Relaxed structures: Pnma SrHfO3(010) on P4/nmm LaSF(001)

1 cell of SrHfO3(010) on 2 of LaSF(001), with [100] along [110]; the film is strained by −0.9% and −1.2% in the plane and +0.7% along its normal. The learned potential PET-MAD placed the film on the substrate, for up to three pairs of terminations. DFT then relaxed up to 6 Å on each side of the interface, with the rest of the substrate held and the rest of the film rigid, and the same atoms of each slab alone.

The interface (12 F, 10 Hf, 12 La, 30 O, 12 S and 10 Sr atoms), relaxed in r2SCAN+rVV10:
86
Lattice="4.0386 4.0386 0 -4.0386 4.0386 0 0 0 53.76" pbc="T T F"
S -2.017 4.04 7.018
S 2.022 4.04 7.018
La 0.004 2.014 7.914
La 0.004 6.053 7.914
F -4.033 4.034 9.531
F 0.006 4.034 9.531
F -2.017 6.054 9.529
F 2.022 6.054 9.529
La -2.017 4.037 11.135
La 2.022 4.037 11.135
S 0 2.019 11.959
S 0 6.058 11.959
S -2.019 4.039 14.064
S 2.019 4.039 14.064
La 0 2.019 14.886
La 0 6.058 14.886
F 0 0 16.478
F -2.019 2.019 16.478
F 2.019 2.019 16.478
F 0 4.039 16.478
La -2.019 4.039 18.069
La 2.019 4.039 18.069
S 0 2.019 18.891
S 0 6.058 18.891
S -2.019 4.039 20.997
S 2.019 4.039 20.997
La 0.01 2.014 21.819
La 0.007 6.057 21.821
F 4.004 4.03 23.312
F -1.999 6.073 23.377
F -1.985 2.027 23.455
F -0.021 4.019 23.524
La 2.092 4.019 24.752
La -1.741 3.946 25.599
S 0.02 6.188 25.742
S 0.153 1.808 25.759
O -0.774 3.958 27.787
Hf -0.245 1.959 28.348
O 1.782 5.606 28.273
Hf -0.204 5.975 28.349
O 1.773 2.166 28.64
O -0.03 7.988 28.631
O -0.467 2.275 30.342
Sr 1.917 4.018 30.33
Sr -2.201 4.085 30.294
O -0.081 5.569 30.34
O 1.789 2.23 32.148
O 0.044 7.997 32.054
Hf -0.229 1.947 32.395
Hf -0.24 5.968 32.396
O 1.787 5.687 32.646
O -0.519 3.959 32.73
O 0.075 1.719 34.437
Sr -2.336 3.838 34.437
Sr 1.665 3.881 34.438
O -0.43 6.307 34.437
O -0.527 3.962 36.196
O 1.782 5.684 36.215
Hf -0.235 1.942 36.488
Hf -0.236 5.981 36.489
O 1.784 2.242 36.763
O 0.057 8.001 36.781
O -0.546 2.165 38.541
Sr 1.901 4.042 38.541
Sr -2.175 4.08 38.54
O -0.042 5.655 38.54
O 1.785 2.243 40.317
O 0.06 8 40.301
Hf -0.235 1.943 40.592
Hf -0.236 5.981 40.592
O -0.527 3.962 40.887
O 1.783 5.683 40.866
O 0.077 1.747 42.636
Sr -2.35 3.845 42.625
Sr 1.668 3.868 42.623
O -0.42 6.301 42.636
O -0.639 3.961 44.465
O 1.782 5.577 44.468
Hf -0.217 1.942 44.731
Hf -0.237 5.999 44.731
O 1.784 2.362 44.94
O -3.856 3.961 44.944
Sr -2.044 4.019 46.622
Sr 1.847 4.17 46.619
O -0.563 2.073 46.745
O -0.107 5.654 46.745

The strained slab of Pnma SrHfO3(010) alone (10 Hf, 30 O and 10 Sr atoms), relaxed in r2SCAN+rVV10:
50
Lattice="4.0386 4.0386 0 -4.0386 4.0386 0 0 0 32" pbc="T T F"
O -0.414 3.968 6.656
O 1.775 5.819 6.698
Hf -0.275 2 6.974
Hf -0.198 5.952 6.975
O 1.77 2.05 7.174
O 3.894 3.963 7.166
Sr 1.88 3.997 8.814
Sr -2.237 4.066 8.806
O -0.535 2.188 8.92
O -0.025 5.676 8.921
O 1.774 2.26 10.687
O 0.064 8.005 10.666
Hf -0.247 1.938 10.982
Hf -0.255 5.983 10.982
O -0.54 3.966 11.272
O 1.774 5.689 11.253
O 0.062 1.725 13.014
Sr -2.349 3.845 13.014
Sr 1.653 3.888 13.015
O -0.442 6.314 13.014
O -0.54 3.969 14.773
O 1.77 5.69 14.791
Hf -0.248 1.949 15.066
Hf -0.249 5.988 15.066
O 1.771 2.249 15.34
O 0.044 8.007 15.358
O -0.559 2.171 17.118
Sr 1.888 4.048 17.118
Sr -2.188 4.087 17.117
O -0.055 5.662 17.117
O 1.772 2.249 18.895
O 0.048 8.007 18.878
Hf -0.248 1.949 19.169
Hf -0.248 5.987 19.169
O 1.771 5.689 19.443
O -0.539 3.969 19.464
O 0.064 1.753 21.213
Sr -2.363 3.851 21.202
Sr 1.656 3.874 21.2
O -0.432 6.308 21.214
O -0.652 3.967 23.042
O 1.769 5.584 23.045
Hf -0.23 1.948 23.309
Hf -0.25 6.006 23.308
O 1.771 2.369 23.517
O -3.868 3.968 23.522
Sr -2.056 4.026 25.199
Sr 1.834 4.176 25.196
O -0.575 2.079 25.322
O -0.12 5.661 25.322

The interface (12 F, 10 Hf, 12 La, 30 O, 12 S and 10 Sr atoms), relaxed in r2SCAN+rVV10:
86
Lattice="4.0386 4.0386 0 -4.0386 4.0386 0 0 0 53.76" pbc="T T F"
S -2.017 4.04 6.856
S 2.022 4.04 6.856
La 0.004 2.014 7.751
La 0.004 6.053 7.751
F -4.033 4.034 9.368
F 0.006 4.034 9.368
F -2.017 6.054 9.366
F 2.022 6.054 9.366
La -2.017 4.037 10.972
La 2.022 4.037 10.972
S 0 2.019 11.796
S 0 6.058 11.796
S -2.019 4.039 13.901
S 2.019 4.039 13.901
La 0 2.019 14.724
La 0 6.058 14.724
F 0 0 16.315
F -2.019 2.019 16.315
F 2.019 2.019 16.315
F 0 4.039 16.315
La -2.019 4.039 17.906
La 2.019 4.039 17.906
S 0 2.019 18.728
S 0 6.058 18.728
S -2.019 4.039 20.834
S 2.019 4.039 20.834
La 0.003 2.017 21.658
La -0.003 6.061 21.659
F -0.001 0.001 23.234
F 2.019 2.02 23.234
F -2.019 2.02 23.253
F -0.001 4.04 23.252
La -2.009 4.031 24.862
La 2.01 4.051 24.868
S 0.02 1.992 25.497
S -0.03 6.079 25.497
O -1.87 3.872 27.973
O 1.856 4.192 27.971
Sr 0.086 2.228 28.264
Sr 0.21 6.146 28.262
O 0.059 0.402 29.907
O -1.618 6.118 29.9
Hf -1.97 4.116 30.045
Hf 2.095 4.088 30.044
O 0.059 3.791 30.299
O 1.771 6.117 30.302
Sr -0.055 1.993 32.15
O 2.363 3.898 32.129
O -2.15 4.393 32.129
Sr -0.028 6.004 32.146
O 0.057 3.799 33.906
O 1.786 6.116 33.887
Hf -1.962 4.097 34.18
Hf 2.078 4.097 34.18
O 0.058 0.358 34.454
O -1.669 6.116 34.472
Sr 0.175 2.158 36.232
O -1.768 3.771 36.232
O 1.767 4.319 36.232
Sr 0.138 6.234 36.231
O 0.059 0.359 38.009
O -1.665 6.116 37.992
Hf -1.961 4.097 38.283
Hf 2.078 4.097 38.283
O 0.058 3.799 38.557
O 1.786 6.116 38.578
Sr -0.061 1.997 40.335
O 2.388 3.873 40.335
O -2.155 4.423 40.335
Sr -0.023 5.993 40.335
O 0.057 3.799 42.112
O 1.786 6.116 42.094
Hf -1.971 4.097 42.375
Hf 2.076 4.087 42.374
O 0.058 0.38 42.664
O -1.642 6.117 42.68
O -1.753 3.79 44.431
O 1.785 4.317 44.431
Sr 0.169 2.115 44.544
Sr 0.093 6.225 44.549
O 0.051 0.194 46.191
O -1.821 6.107 46.194
Hf -1.912 4.063 46.382
Hf 2.046 4.149 46.382
O 0.058 3.866 46.645
O 1.847 6.114 46.667

The strained slab of Pnma SrHfO3(010) alone (10 Hf, 30 O and 10 Sr atoms), relaxed in r2SCAN+rVV10:
50
Lattice="4.0386 4.0386 0 -4.0386 4.0386 0 0 0 32" pbc="T T F"
O -1.829 3.796 6.679
O 1.771 4.238 6.679
Sr 0.118 2.293 6.816
Sr 0.267 6.183 6.814
O 0.063 0.495 8.495
O -1.532 6.128 8.489
Hf -1.959 4.128 8.696
Hf 2.101 4.106 8.696
O 0.061 3.708 8.95
O 1.682 6.127 8.952
Sr -0.058 1.996 10.803
O 2.382 3.906 10.781
O -2.149 4.418 10.781
Sr -0.032 6.008 10.8
O 1.788 6.126 12.54
O 0.059 3.809 12.558
Hf -1.96 4.107 12.832
Hf 2.08 4.106 12.832
O 0.06 0.368 13.107
O -1.667 6.126 13.125
Sr 0.177 2.168 14.884
O -1.766 3.781 14.884
O 1.769 4.329 14.884
Sr 0.14 6.244 14.884
O -1.663 6.126 16.645
O 0.061 0.368 16.661
Hf -1.959 4.106 16.936
Hf 2.08 4.107 16.936
O 0.06 3.808 17.21
O 1.788 6.126 17.23
Sr -0.058 2.007 18.988
O 2.39 3.883 18.988
O -2.153 4.433 18.988
Sr -0.021 6.003 18.988
O 1.788 6.126 20.747
O 0.059 3.809 20.765
Hf -1.969 4.107 21.028
Hf 2.079 4.097 21.027
O 0.06 0.39 21.317
O -1.64 6.126 21.333
O -1.75 3.8 23.084
O 1.787 4.327 23.084
Sr 0.171 2.124 23.197
Sr 0.095 6.235 23.201
O 0.053 0.204 24.844
O -1.819 6.117 24.847
Hf -1.91 4.073 25.035
Hf 2.048 4.158 25.035
O 0.06 3.876 25.297
O 1.85 6.124 25.319
